Relaxed point defects in Ba2V2O7 (P-1)

Each is one defect in a periodic cell, named by the atoms that it adds and removes. Nearby atoms may have rearranged, and its site needn't be the most stable one. Unless it was free, the lattice is the bulk crystal's, which may come from another functional.

Ge in place of one V atom (Ba16GeO56V15, charge -1), relaxed in r2SCAN:
88
Lattice="7.2898 -7.3438 -0.0011 7.382 7.3437 -0.0109 0.5724 2.1852 13.3829" pbc="T T T"
O 5.153 0.589 0.294
O 12.477 0.58 0.312
O 7.336 -2.292 0.592
O 10.273 2.446 0.604
O 2.944 2.451 0.6
O 7.375 5.06 0.588
V 8.544 -1.216 1.114
V 8.597 6.126 1.104
V 4.203 1.681 1.393
V 11.535 1.681 1.405
Ba 5.013 -1.767 1.903
Ba 12.327 -1.772 1.903
O 7.801 -0.019 2.032
Ba 8.035 -4.571 2.123
O 9.569 -2.128 2.117
O 0.497 -0.022 2.054
Ba 8.065 2.765 2.105
O 9.618 5.205 2.102
O 5.193 -4.544 2.188
O 5.239 2.8 2.174
O 3.581 0.676 2.607
O 10.912 0.687 2.622
O 6.79 -2.626 3.99
O 6.868 4.744 3.977
O 9.685 -4.011 4.47
O 9.709 3.359 4.468
O 4.61 -1.136 4.621
O 11.981 -1.117 4.612
O 7.586 1.65 4.641
Ba 9.25 6.235 4.592
O 7.547 -5.705 4.658
Ba 9.226 -1.175 4.677
Ba 4.886 1.744 4.777
Ba 12.245 1.747 4.78
V 5.851 -2.086 5.303
V 5.924 5.27 5.293
V 8.8 -4.973 5.543
V 8.836 2.375 5.521
O 2.572 1.111 5.997
O 9.907 1.138 5.985
O 5.317 3.965 6.149
O 5.238 -3.377 6.181
O 6.924 -1.069 6.348
O 7.001 6.274 6.358
O 8.275 -4.064 6.995
O 8.292 3.277 7.003
O 9.932 -1.705 7.143
O 9.963 5.597 7.19
O 5.341 1.075 7.352
O 12.679 1.075 7.37
V 6.395 -0.168 7.842
V 6.448 7.177 7.845
Ge 9.372 -3.034 8.104
V 9.376 4.29 8.062
Ba 10.327 0.412 8.563
Ba 2.996 0.515 8.596
O 7.629 0.581 8.722
O 10.629 3.352 8.726
O 7.682 7.911 8.737
Ba 6.066 -4.007 8.778
O 3.299 3.23 8.783
Ba 5.975 3.325 8.757
O 5.504 -1.129 8.897
O 5.576 6.193 8.897
O 8.307 -2.581 9.445
O 8.432 4.809 9.383
O 11.649 1.512 10.75
O 4.367 1.483 10.779
Ba 7.195 -0.642 11.218
O 10.011 -0.621 11.193
O 10.056 6.725 11.186
O 5.622 -3.051 11.289
O 7.431 2.194 11.325
O 5.678 4.31 11.266
Ba 7.226 6.739 11.257
O 14.749 2.17 11.359
Ba 2.868 3.928 11.415
Ba 10.243 3.946 11.446
V 3.722 0.486 11.979
V 11.04 0.503 11.963
V 6.646 -3.967 12.289
V 6.701 3.385 12.255
O 7.862 -2.904 12.814
O 4.976 -0.301 12.773
O 12.313 -0.258 12.755
O 7.919 4.455 12.779
O 2.773 1.575 13.089
O 10.097 1.584 13.081

Ge in place of one V atom (Ba16GeO56V15, charge +1), loosely relaxed in r2SCAN:
88
Lattice="7.2898 -7.3438 -0.0011 7.382 7.3437 -0.0109 0.5724 2.1852 13.3829" pbc="T T T"
O 5.174 0.555 0.286
O 12.497 0.573 0.338
O 7.304 5.045 0.522
O 10.341 2.502 0.602
O 7.268 -2.324 0.651
O 2.983 2.389 0.675
V 8.517 6.111 1.037
V 8.497 -1.269 1.18
V 4.253 1.602 1.444
V 11.547 1.673 1.418
Ba 4.801 -1.887 1.714
Ba 12.285 -1.84 1.893
Ba 8 -4.682 2.017
O 7.812 7.307 1.988
O 7.808 -0.079 2.148
Ba 8.091 2.775 2.071
O 9.51 5.202 2.072
O 5.218 -4.573 2.226
O 9.503 -2.207 2.189
O 5.287 2.714 2.225
O 3.661 0.547 2.642
O 10.861 0.693 2.624
O 6.872 4.774 3.951
O 5.209 -1.485 4.331
Ba 9.235 -0.843 4.54
O 9.811 3.441 4.484
Ba 9.117 6.435 4.49
O 7.417 -5.895 4.622
O 7.561 -3.131 4.646
O 11.906 -1.201 4.617
O 7.748 1.663 4.594
Ba 5.13 1.521 4.773
Ba 12.207 1.692 4.783
O 2.716 2.747 4.82
V 5.893 5.214 5.276
Ge 8.301 -4.664 5.443
V 6.179 -2.273 5.441
V 8.906 2.493 5.526
O 2.649 1.5 5.741
O 9.938 1.254 6.066
O 5.354 3.855 6.091
O 5.318 -3.393 6.296
O 6.915 6.244 6.369
O 6.942 -1.031 6.451
O 8.296 3.393 6.972
O 9.804 -1.73 7.108
O 9.933 5.768 7.119
O 8.19 -4.185 7.157
O 5.261 1.05 7.42
O 12.579 1.068 7.374
V 6.339 7.158 7.835
V 6.341 -0.155 7.946
V 9.38 4.434 8.005
V 9.294 -3.016 8.054
Ba 2.834 0.693 8.48
Ba 10.258 0.491 8.608
Ba 6.06 3.335 8.745
O 3.312 3.47 8.713
O 10.631 3.499 8.675
O 7.562 7.916 8.728
O 7.572 0.636 8.787
Ba 5.972 -4.117 8.914
O 5.458 6.188 8.893
O 5.523 -1.154 9.006
O 8.408 4.902 9.317
O 8.389 -2.478 9.387
O 4.225 1.61 10.661
O 11.554 1.606 10.767
O 9.951 6.82 11.032
O 9.956 -0.559 11.199
Ba 7.162 6.734 11.228
Ba 7.185 -0.601 11.283
O 7.457 2.199 11.32
O 14.692 2.186 11.301
O 5.715 4.306 11.264
O 5.636 -3.022 11.351
Ba 10.244 4.056 11.417
Ba 2.982 4.049 11.463
V 3.625 0.552 11.837
V 10.976 0.565 11.981
V 6.659 -3.972 12.306
V 6.733 3.38 12.263
O 4.887 -0.278 12.573
O 12.25 -0.232 12.725
O 7.916 -2.928 12.799
O 7.945 4.451 12.792
O 2.733 1.571 13.052
O 10.05 1.573 13.17

Ge in place of one V atom (Ba16GeO56V15, atomic moments summing to 0.8 μB), loosely relaxed in r2SCAN:
88
Lattice="7.2898 -7.3438 -0.0011 7.382 7.3437 -0.0109 0.5724 2.1852 13.3829" pbc="T T T"
O 5.161 0.587 0.298
O 12.509 0.587 0.283
O 7.314 -2.276 0.574
O 2.958 2.448 0.627
O 10.292 2.436 0.607
O 7.367 5.067 0.583
V 8.54 -1.216 1.086
V 8.59 6.128 1.105
V 4.22 1.67 1.414
V 11.557 1.666 1.395
Ba 4.991 -1.783 1.917
Ba 12.329 -1.787 1.903
O 7.832 -0.029 2.044
Ba 8.028 -4.575 2.104
O 9.561 -2.141 2.078
O 0.491 -0.029 2.065
Ba 8.081 2.769 2.101
O 9.608 5.2 2.101
O 5.206 -4.559 2.188
O 5.26 2.784 2.191
O 3.601 0.664 2.626
O 10.938 0.659 2.609
O 6.794 -2.624 3.99
O 6.822 4.711 4.008
O 9.674 -3.994 4.482
Ba 9.166 -1.091 4.543
O 9.71 3.341 4.475
O 7.558 -5.727 4.632
O 4.619 -1.139 4.649
O 11.929 -1.139 4.649
O 7.609 1.607 4.631
Ba 9.239 6.22 4.589
Ba 4.908 1.744 4.793
Ba 12.248 1.735 4.776
V 5.863 -2.093 5.314
V 5.887 5.259 5.32
V 8.801 -4.995 5.518
V 8.839 2.352 5.523
O 2.578 1.107 5.987
O 9.906 1.111 5.992
O 5.253 -3.392 6.183
O 5.267 3.974 6.205
O 6.959 -1.087 6.362
O 6.985 6.27 6.357
O 8.255 -4.109 7.008
O 8.281 3.247 7.009
O 9.897 -1.756 7.172
O 9.971 5.56 7.173
O 5.351 1.063 7.368
O 12.669 1.076 7.373
V 6.404 -0.183 7.845
V 6.439 7.171 7.845
Ge 9.382 -3.188 8.064
V 9.369 4.267 8.053
Ba 3.01 0.444 8.6
Ba 10.331 0.474 8.598
O 7.643 0.548 8.739
O 10.617 3.321 8.729
O 7.68 7.896 8.735
Ba 5.996 -4.019 8.775
O 3.314 3.186 8.794
Ba 6.016 3.292 8.793
O 5.511 -1.158 8.888
O 5.553 6.189 8.887
O 8.35 -2.51 9.344
O 8.436 4.807 9.37
O 11.665 1.513 10.746
O 4.356 1.483 10.786
O 9.999 -0.602 11.178
O 10.041 6.732 11.195
O 5.636 -3.017 11.275
Ba 7.16 -0.579 11.267
O 7.438 2.215 11.323
O 14.766 2.223 11.288
O 5.696 4.324 11.282
Ba 7.219 6.761 11.266
Ba 2.941 3.963 11.468
Ba 10.253 3.969 11.46
V 3.704 0.495 11.99
V 11.038 0.509 11.958
V 6.667 -3.942 12.258
V 6.718 3.398 12.274
O 7.889 -2.878 12.777
O 4.954 -0.291 12.788
O 12.293 -0.269 12.756
O 7.936 4.463 12.796
O 2.761 1.594 13.091
O 10.091 1.597 13.062

Ge in place of one V atom (Ba16GeO56V15, charge +3), loosely relaxed in r2SCAN:
88
Lattice="7.2898 -7.3438 -0.0011 7.382 7.3437 -0.0109 0.5724 2.1852 13.3829" pbc="T T T"
O 12.407 0.65 0.24
Ge 8.248 -0.945 0.275
O 5.221 0.726 0.425
O 10.211 2.503 0.499
O 7.401 5.093 0.496
O 2.889 2.566 0.684
O 7.379 -2.289 0.837
V 8.581 6.186 1.042
V 11.395 1.674 1.271
V 4.143 1.782 1.481
O 8.312 0.417 1.571
Ba 12.382 -1.778 1.722
O 0.367 0.038 1.886
Ba 4.882 -1.801 1.964
Ba 7.885 -4.639 2.117
O 9.538 5.288 2.132
O 12.356 2.691 2.197
Ba 7.991 3.039 2.208
O 5.15 2.897 2.285
O 10.585 0.535 2.454
O 9.24 -0.021 2.573
O 3.514 0.719 2.624
O 6.817 4.839 3.885
O 6.77 -2.601 4.003
O 9.584 -4.118 4.347
O 11.89 -1.051 4.441
O 9.692 3.237 4.459
O 4.579 -1.134 4.639
O 7.496 1.656 4.584
O 7.446 -5.755 4.69
Ba 9.21 6.179 4.664
Ba 4.832 1.692 4.803
Ba 12.128 1.742 4.839
Ba 9.247 -1.485 4.979
V 5.818 5.334 5.166
V 5.826 -2.073 5.317
V 8.731 -5.026 5.502
V 8.77 2.272 5.498
O 9.783 0.984 5.975
O 2.496 1.097 6.019
O 5.144 4.033 5.983
O 5.218 -3.385 6.166
O 6.889 6.249 6.303
O 6.931 -1.087 6.388
O 8.301 -3.948 6.916
O 8.27 3.22 6.973
O 9.962 5.518 7.192
O 10.09 -1.829 7.427
O 12.608 1.05 7.361
O 5.335 1.086 7.374
V 6.426 7.179 7.802
V 6.394 -0.154 7.86
V 9.382 4.195 8.035
V 9.361 -3.154 8.164
Ba 5.956 3.449 8.527
Ba 3.039 0.385 8.607
Ba 10.31 0.476 8.639
O 7.698 7.948 8.605
Ba 6.026 -4.057 8.675
O 10.65 3.26 8.694
O 7.617 0.564 8.787
O 3.257 3.169 8.824
O 5.515 -1.158 8.886
O 5.635 6.194 8.917
O 8.476 4.697 9.388
O 8.389 -2.654 9.458
O 4.482 1.379 10.794
O 11.795 1.363 10.775
Ba 7.37 6.747 11.125
O 5.695 -3.125 11.178
Ba 7.112 -0.733 11.18
O 10 -0.667 11.225
O 5.988 3.896 11.174
O 10.132 6.661 11.184
Ba 10.377 3.943 11.329
O 7.504 -5.204 11.394
Ba 2.963 3.882 11.526
V 11.228 0.273 11.936
V 3.787 0.427 11.992
V 6.703 -4.001 12.231
O 8 1.941 12.2
V 6.867 3.358 12.47
O 12.481 -0.631 12.593
O 7.861 -2.889 12.767
O 5.016 -0.371 12.826
O 7.912 4.582 12.879
O 2.868 1.57 13.082
O 10.551 1.261 13.324

Ge in place of one V atom (Ba16GeO56V15, charge +2, atomic moments summing to 0.9 μB), loosely relaxed in r2SCAN:
88
Lattice="7.2898 -7.3438 -0.0011 7.382 7.3437 -0.0109 0.5724 2.1852 13.3829" pbc="T T T"
Ge 8.063 -1 0.146
O 12.457 0.586 0.228
O 5.122 0.711 0.338
O 7.428 5.054 0.521
O 7.277 -2.44 0.588
O 10.194 2.379 0.632
O 2.893 2.598 0.684
V 8.589 6.162 1.069
V 11.507 1.635 1.373
O 7.726 0.233 1.521
V 4.134 1.78 1.468
Ba 12.429 -1.717 1.809
Ba 4.895 -1.864 1.928
O 7.751 7.331 1.937
Ba 7.889 -4.646 2.086
O 9.571 5.273 2.142
O 5.124 -4.573 2.183
Ba 8.085 2.943 2.217
O 5.187 2.858 2.261
O 8.594 -0.203 2.488
O 10.956 0.586 2.578
O 3.501 0.729 2.621
O 6.886 4.801 3.925
O 6.842 -2.567 3.969
O 9.629 -4.05 4.346
O 11.963 -1.117 4.543
O 9.72 3.286 4.508
O 4.627 -1.137 4.616
O 7.534 1.676 4.645
O 7.51 -5.739 4.672
Ba 9.256 6.19 4.666
Ba 4.883 1.685 4.791
Ba 12.172 1.726 4.782
Ba 9.298 -1.344 4.875
V 5.907 5.279 5.228
V 5.89 -2.066 5.289
V 8.783 -4.987 5.481
V 8.814 2.304 5.541
O 9.839 1.022 6.001
O 2.55 1.133 5.994
O 5.25 3.966 6.041
O 5.289 -3.383 6.132
O 6.97 -1.067 6.372
O 6.968 6.223 6.354
O 8.321 -3.979 6.931
O 8.323 3.224 7.036
O 9.985 5.542 7.23
O 10.088 -1.793 7.353
O 12.634 1.034 7.353
O 5.342 1.077 7.371
V 6.404 -0.161 7.849
V 6.438 7.164 7.82
V 9.39 -3.113 8.12
V 9.421 4.22 8.092
Ba 3.03 0.427 8.593
Ba 10.324 0.487 8.635
Ba 6.012 3.401 8.553
O 7.697 7.933 8.644
Ba 6.043 -4.066 8.672
O 10.689 3.289 8.748
O 7.615 0.564 8.791
O 3.298 3.232 8.797
O 5.519 -1.173 8.864
O 5.621 6.186 8.927
O 8.42 -2.615 9.421
O 8.488 4.702 9.436
O 4.443 1.436 10.79
O 11.74 1.42 10.802
O 5.702 -3.13 11.18
Ba 7.085 -0.787 11.178
O 9.996 -0.632 11.246
O 5.913 4.015 11.159
Ba 7.316 6.732 11.166
O 10.08 6.72 11.16
O 14.843 2.106 11.329
Ba 10.418 4.009 11.44
Ba 2.973 3.921 11.514
V 11.167 0.362 11.983
V 3.745 0.465 11.978
O 7.845 1.916 12.071
V 6.701 -4.039 12.227
V 6.788 3.368 12.412
O 7.897 -2.957 12.746
O 12.426 -0.504 12.677
O 4.955 -0.377 12.782
O 7.875 4.533 12.876
O 2.836 1.591 13.093
O 10.355 1.38 13.287
